Relaxed structures: P42/mnm TiO2(100) on R3c LiTaO3(11-20)

3 cells of TiO2(100) on 1 of LiTaO3(11-20), with [011] along [1-10-1]; the film is strained by +0.0% and −0.2% in the plane and +0.2% along its normal. The learned potential PET-MAD placed the film on the substrate, for up to three pairs of terminations. DFT then relaxed up to 6 Å on each side of the interface, with the rest of the substrate held and the rest of the film rigid, and the same atoms of each slab alone.

The interface (16 Li, 96 O, 16 Ta and 24 Ti atoms), relaxed in r2SCAN+rVV10:
152
Lattice="5.4536 0 0 0.6605 7.4462 0 0 0 51.84" pbc="T T F"
O 1.459 1.001 6.733
O 3.684 5.318 6.84
O 5.577 3.393 6.966
Li 2.628 3.689 7.438
Li 3.29 7.171 7.422
Ta 5.497 1.573 7.646
Ta 5.247 5.171 7.75
O 5.441 7.133 7.793
O 3.503 2.045 8.501
O 1.659 4.832 8.676
O 0.751 1.888 9.333
O 4.472 4.71 9.381
O 2.903 7.151 9.544
Ta 2.657 1.63 10.124
Ta 2.766 5.359 10.205
Li 0.433 3.647 10.289
Li 0.175 0.107 10.358
O 2.503 3.407 10.841
O 1.067 5.752 11.146
O 4.098 1.019 11.183
O 1.323 1.058 11.764
O 3.78 5.685 11.861
O 5.239 3.431 12.124
Li 2.76 0.021 12.778
Ta 5.257 1.629 12.778
Li 3.09 3.744 12.778
Ta 5.587 5.352 12.778
O 5.569 7.154 13.431
O 3.444 1.983 13.686
O 1.66 4.754 13.772
O 4.387 4.754 14.34
O 0.717 1.983 14.425
O 2.842 7.154 14.681
Li 0.033 0.021 15.334
Ta 2.53 1.629 15.334
Li 0.363 3.744 15.334
Ta 2.86 5.352 15.334
O 2.512 3.431 15.987
O 1.047 5.706 16.243
O 4.056 1.031 16.328
O 1.33 1.031 16.896
O 3.774 5.706 16.982
O 5.239 3.431 17.237
Li 2.76 0.021 17.89
Ta 5.257 1.629 17.89
Li 3.09 3.744 17.89
Ta 5.587 5.352 17.89
O 5.569 7.154 18.544
O 3.444 1.983 18.799
O 1.66 4.754 18.885
O 0.717 1.983 19.538
O 4.387 4.754 19.452
O 2.842 7.154 19.793
Li 0.033 0.021 20.447
Ta 2.53 1.629 20.447
Li 0.363 3.744 20.447
Ta 2.86 5.352 20.447
O 2.512 3.431 21.1
O 4.065 1.037 21.431
O 1.052 5.71 21.381
O 1.343 1.018 22.007
O 3.767 5.692 22.094
O 5.276 3.432 22.36
Ta 5.275 1.632 22.983
Li 3.084 3.813 23.013
Ta 5.575 5.38 23.031
Li 3.415 7.426 22.986
O 5.539 7.173 23.649
O 3.462 2.049 23.867
O 1.615 4.76 24.052
O 4.325 4.775 24.571
O 0.708 1.955 24.659
O 2.828 7.163 24.881
Li 5.759 3.721 25.43
Ta 2.563 1.645 25.475
Ta 2.813 5.389 25.619
Li 0.095 0.174 25.794
O 2.459 3.422 26.283
O 3.987 0.959 26.528
O 1.067 5.822 26.515
O 1.531 1.087 27.183
O 3.794 5.929 27.184
O 5.383 3.529 27.286
Ti 5.506 5.271 27.941
Ti 3.181 0.37 28.179
Ti 1.336 2.74 28.159
O 1.549 4.525 28.934
O 5.37 7.023 28.929
O 3.108 2.055 28.962
O 0.356 2.024 29.539
O 4.24 4.517 29.543
O 2.608 7.007 29.492
Ti 2.71 5.285 30.309
Ti 4.205 2.827 30.411
Ti 0.353 0.25 30.456
O 4.268 1.032 31.281
O 2.673 3.53 31.276
O 1.08 6 31.27
O 1.548 1.041 31.796
O 5.409 3.519 31.808
O 3.814 6.015 31.797
Ti 3.111 0.288 32.688
Ti 1.514 2.77 32.688
Ti 5.37 5.252 32.688
O 3.064 2.016 33.589
O 1.466 4.498 33.589
O 5.322 6.98 33.589
O 0.336 2.017 34.084
O 4.192 4.499 34.084
O 2.594 6.981 34.084
Ti 0.384 0.289 34.985
Ti 4.24 2.771 34.985
Ti 2.642 5.253 34.985
O 4.287 1.044 35.888
O 2.69 3.526 35.888
O 1.092 6.008 35.888
O 1.562 1.043 36.381
O 5.418 3.525 36.381
O 3.82 6.007 36.381
Ti 3.111 0.288 37.283
Ti 1.514 2.77 37.283
Ti 5.37 5.252 37.283
O 3.064 2.016 38.184
O 1.466 4.498 38.184
O 5.322 6.98 38.184
O 0.336 2.017 38.679
O 4.192 4.499 38.679
O 2.594 6.981 38.679
Ti 0.384 0.289 39.581
Ti 4.24 2.771 39.581
Ti 2.642 5.253 39.581
O 4.328 1.075 40.488
O 2.731 3.557 40.488
O 1.133 6.039 40.488
O 1.595 1.071 41.001
O 5.451 3.553 41.001
O 3.853 6.035 41.001
Ti 3.079 0.276 41.897
Ti 1.482 2.758 41.897
Ti 5.338 5.24 41.897
O 3.156 2.076 42.768
O 1.559 4.558 42.768
O 5.414 7.04 42.768
O 0.522 2.134 43.355
O 4.378 4.616 43.355
O 2.78 7.098 43.355
Ti 0.315 0.242 44.14
Ti 4.17 2.725 44.14
Ti 2.573 5.207 44.14
O 4.549 1.215 45.116
O 2.951 3.697 45.116
O 1.353 6.179 45.116

The strained slab of P42/mnm TiO2(100) alone (48 O and 24 Ti atoms), relaxed in r2SCAN+rVV10:
72
Lattice="5.4536 0 0 0.6605 7.4462 0 0 0 32" pbc="T T F"
O 1.817 1.215 7.018
O 5.673 3.697 7.018
O 4.076 6.179 7.018
Ti 3.038 0.245 7.991
Ti 1.441 2.727 7.991
Ti 5.297 5.209 7.991
O 3.239 2.13 8.784
O 1.641 4.612 8.784
O 5.497 7.094 8.784
O 0.428 2.076 9.371
O 4.284 4.558 9.371
O 2.686 7.04 9.371
Ti 0.357 0.275 10.235
Ti 4.213 2.757 10.235
Ti 2.615 5.239 10.235
O 4.315 1.067 11.133
O 2.717 3.549 11.133
O 1.119 6.031 11.133
O 1.59 1.069 11.652
O 5.446 3.551 11.652
O 3.848 6.033 11.652
Ti 3.11 0.289 12.553
Ti 1.513 2.771 12.553
Ti 5.369 5.253 12.553
O 3.063 2.017 13.454
O 1.465 4.499 13.454
O 5.321 6.981 13.454
O 0.335 2.018 13.948
O 4.191 4.5 13.948
O 2.593 6.982 13.948
Ti 0.383 0.29 14.85
Ti 4.239 2.772 14.85
Ti 2.641 5.254 14.85
O 4.286 1.045 15.753
O 2.689 3.527 15.753
O 1.091 6.009 15.753
O 1.561 1.044 16.245
O 5.417 3.526 16.245
O 3.819 6.008 16.245
Ti 3.11 0.289 17.148
Ti 1.513 2.771 17.148
Ti 5.369 5.253 17.148
O 3.063 2.017 18.049
O 1.465 4.499 18.049
O 5.321 6.981 18.049
O 0.335 2.018 18.544
O 4.191 4.5 18.544
O 2.593 6.982 18.544
Ti 0.383 0.29 19.446
Ti 4.239 2.772 19.446
Ti 2.641 5.254 19.446
O 4.327 1.076 20.353
O 2.729 3.558 20.353
O 1.132 6.04 20.353
O 1.594 1.072 20.866
O 5.45 3.554 20.866
O 3.852 6.036 20.866
Ti 3.078 0.277 21.762
Ti 1.481 2.759 21.762
Ti 5.337 5.241 21.762
O 3.155 2.077 22.633
O 1.557 4.559 22.633
O 5.413 7.041 22.633
O 0.521 2.135 23.22
O 4.377 4.617 23.22
O 2.779 7.099 23.22
Ti 0.314 0.243 24.005
Ti 4.169 2.726 24.005
Ti 2.572 5.208 24.005
O 4.548 1.216 24.981
O 2.95 3.698 24.981
O 1.352 6.18 24.981
